Relaxed structures: Fm-3m Al(111) on P2/c InTaO4(110)

11 cells of Al(111) on 2 of InTaO4(110), with [2-31] along [1-10]; the film is strained by +3.6% and −0.3% in the plane and −1.0% along its normal. The learned potential PET-MAD placed the film on the substrate, for up to three pairs of terminations. DFT then relaxed up to 6 Å on each side of the interface, with the rest of the substrate held and the rest of the film rigid, and the same atoms of each slab alone.

The strained slab of Fm-3m Al(111) alone (Al66), relaxed in r2SCAN+rVV10:
66
Lattice="-0.1122 7.5374 0 -10.3241 0 0 0 0 25.6" pbc="T T F"
Al -7.741 0.455 7.1
Al -4.936 1.141 7.1
Al -2.13 1.826 7.1
Al -9.649 2.511 7.1
Al -6.843 3.196 7.1
Al -4.038 3.881 7.1
Al -1.233 4.567 7.1
Al -8.751 5.252 7.1
Al -5.946 5.937 7.1
Al -3.14 6.622 7.1
Al -0.335 7.308 7.1
Al -1.799 0.227 9.397
Al -9.318 0.912 9.397
Al -6.512 1.597 9.397
Al -3.707 2.282 9.397
Al -0.901 2.967 9.397
Al -8.42 3.653 9.397
Al -5.614 4.338 9.397
Al -2.809 5.023 9.397
Al -10.328 5.708 9.397
Al -7.522 6.394 9.397
Al -4.717 7.079 9.397
Al -3.391 0.669 11.664
Al -0.586 1.354 11.664
Al -8.105 2.039 11.664
Al -5.299 2.724 11.664
Al -2.494 3.41 11.664
Al -10.012 4.095 11.664
Al -7.207 4.78 11.664
Al -4.401 5.465 11.664
Al -1.596 6.15 11.664
Al -9.114 6.836 11.664
Al -6.309 7.521 11.664
Al -7.768 0.44 13.936
Al -4.963 1.125 13.936
Al -2.157 1.811 13.936
Al -9.676 2.496 13.936
Al -6.87 3.181 13.936
Al -4.065 3.866 13.936
Al -1.259 4.552 13.936
Al -8.778 5.237 13.936
Al -5.972 5.922 13.936
Al -3.167 6.607 13.936
Al -0.361 7.292 13.936
Al -1.841 0.198 16.203
Al -9.36 0.883 16.203
Al -6.554 1.569 16.203
Al -3.749 2.254 16.203
Al -0.943 2.939 16.203
Al -8.462 3.624 16.203
Al -5.656 4.31 16.203
Al -2.851 4.995 16.203
Al -10.37 5.68 16.203
Al -7.564 6.365 16.203
Al -4.759 7.051 16.203
Al -3.418 0.653 18.5
Al -0.613 1.339 18.5
Al -8.131 2.024 18.5
Al -5.326 2.709 18.5
Al -2.52 3.394 18.5
Al -10.039 4.08 18.5
Al -7.233 4.765 18.5
Al -4.428 5.45 18.5
Al -1.623 6.135 18.5
Al -9.141 6.82 18.5
Al -6.336 7.506 18.5
